Relaxed point defects in Fe2Si3 (P-3m1)

Each is one defect in a periodic cell, named by the atoms that it adds and removes. Nearby atoms may have rearranged, and its site needn't be the most stable one. Unless it was free, the lattice is the bulk crystal's, which may come from another functional.

Zn in place of one Fe atom (Fe27Si42Zn), relaxed in r2SCAN:
70
Lattice="3.807 0 -9.2681 7.6139 6.5939 0 1.9035 -9.8908 0" pbc="T T T"
Si 5.719 -3.301 -9.252
Si 7.604 -0.005 -9.251
Si 9.517 -3.287 -9.249
Si 9.518 3.296 -9.223
Fe 7.619 -4.404 -8.561
Fe 11.442 -4.393 -8.563
Fe 5.699 -1.101 -8.56
Fe 9.521 -1.091 -8.562
Fe 7.598 2.214 -8.559
Fe 11.417 2.179 -8.562
Zn 5.71 -7.692 -8.51
Si 9.521 -5.499 -7.612
Si 5.714 -5.276 -7.569
Si 11.231 -2.308 -7.572
Si 3.802 -2.201 -7.611
Si 7.61 -2.198 -7.612
Si 5.895 0.987 -7.567
Si 9.519 1.106 -7.614
Si 3.777 -4.381 -6.277
Si 7.656 -4.382 -6.281
Si 5.702 -1.138 -6.277
Si 9.486 -1.072 -6.289
Si 7.641 2.218 -6.279
Si 9.522 5.459 -6.277
Si 5.71 -7.69 -6.182
Fe 11.426 -2.199 -5.355
Fe 5.714 -5.494 -5.343
Fe 3.806 -2.198 -5.327
Fe 7.61 -2.198 -5.345
Fe 5.703 1.099 -5.343
Fe 9.519 1.105 -5.341
Fe 7.617 4.392 -5.332
Si 3.807 -6.592 -4.617
Si 5.709 -3.298 -4.627
Si 9.52 -3.296 -4.623
Si 3.807 0 -4.621
Si 7.613 -0.002 -4.623
Si 5.711 3.296 -4.619
Si 9.517 3.299 -4.608
Fe 9.518 -1.102 -3.952
Fe 5.701 -7.692 -3.89
Fe 3.804 -4.396 -3.916
Fe 7.618 -4.387 -3.929
Fe 1.903 -1.092 -3.915
Fe 5.716 -1.102 -3.916
Fe 7.617 2.186 -3.928
Si 3.808 -8.795 -2.968
Si 5.716 -5.486 -2.983
Si 3.807 -2.197 -2.975
Si 7.61 -2.197 -2.97
Si 5.699 1.099 -2.983
Si 9.52 1.101 -2.97
Si 7.618 4.387 -2.986
Si 3.814 -4.379 -1.655
Si 7.633 -4.399 -1.669
Si 1.914 -1.111 -1.655
Si 5.694 -1.102 -1.656
Si 9.517 -1.1 -1.725
Si 3.801 2.215 -1.652
Si 7.6 2.183 -1.668
Fe 1.903 -5.564 -0.65
Fe 5.761 -5.45 -0.723
Fe 3.807 -2.197 -0.702
Fe 5.652 1.119 -0.721
Fe 7.625 4.331 -0.729
Fe 7.674 -2.164 -0.649
Fe 1.84 1.134 -0.643
Si 3.896 -6.537 -0.216
Si 7.522 0.049 -0.216
Si 7.616 6.487 -0.215

Zn in place of one Si atom (Fe28Si41Zn, net moment 0.2 μB), relaxed in r2SCAN:
70
Lattice="3.807 0 -9.2681 7.6139 6.5939 0 1.9035 -9.8908 0" pbc="T T T"
Si 5.713 -3.295 -9.259
Si 9.516 -3.291 -9.261
Si 9.517 3.294 -9.258
Si 7.617 -0.004 -9.238
Fe 5.737 -7.707 -8.74
Fe 7.613 -4.386 -8.563
Fe 11.414 -4.401 -8.564
Fe 5.712 -1.097 -8.564
Fe 9.523 -1.1 -8.564
Fe 7.61 2.194 -8.568
Fe 11.424 2.196 -8.565
Si 9.511 -5.504 -7.608
Si 5.713 -5.441 -7.595
Si 3.801 -2.193 -7.608
Si 7.615 -2.195 -7.608
Si 11.378 -2.231 -7.596
Si 5.771 1.063 -7.576
Si 9.527 1.102 -7.611
Zn 5.708 -7.691 -6.364
Si 3.795 -4.375 -6.292
Si 7.633 -4.377 -6.292
Si 5.714 -1.123 -6.287
Si 9.498 -1.09 -6.298
Si 7.641 2.196 -6.29
Si 9.503 5.472 -6.29
Fe 5.714 -5.43 -5.304
Fe 3.8 -2.187 -5.332
Fe 7.614 -2.197 -5.333
Fe 11.367 -2.23 -5.307
Fe 5.76 1.068 -5.299
Fe 9.53 1.099 -5.34
Fe 7.607 4.383 -5.335
Si 3.82 -6.596 -4.638
Si 5.708 -3.277 -4.622
Si 9.503 -3.312 -4.627
Si 3.806 0.011 -4.638
Si 7.629 -0.005 -4.627
Si 5.701 3.287 -4.628
Si 9.517 3.296 -4.634
Fe 5.705 -7.692 -3.917
Fe 3.804 -4.394 -3.927
Fe 7.62 -4.4 -3.927
Fe 1.903 -1.104 -3.924
Fe 5.706 -1.102 -3.921
Fe 9.521 -1.095 -3.941
Fe 7.619 2.198 -3.926
Si 3.812 -8.803 -2.959
Si 5.711 -5.489 -2.96
Si 3.804 -2.199 -2.97
Si 7.596 -2.208 -2.978
Si 5.712 1.099 -2.959
Si 9.52 1.122 -2.98
Si 7.617 4.387 -2.975
Si 3.807 -4.385 -1.656
Si 7.625 -4.397 -1.657
Si 1.901 -1.115 -1.655
Si 5.703 -1.101 -1.654
Si 9.488 -1.078 -1.732
Si 3.811 2.209 -1.654
Si 7.614 2.194 -1.659
Fe 1.905 -5.503 -0.693
Fe 5.724 -5.48 -0.706
Fe 3.806 -2.192 -0.7
Fe 7.622 -2.189 -0.693
Fe 1.875 1.109 -0.671
Fe 5.695 1.102 -0.704
Fe 7.617 4.374 -0.708
Si 3.857 -6.548 -0.023
Si 7.579 0.024 -0.045
Si 7.598 6.526 -0.02
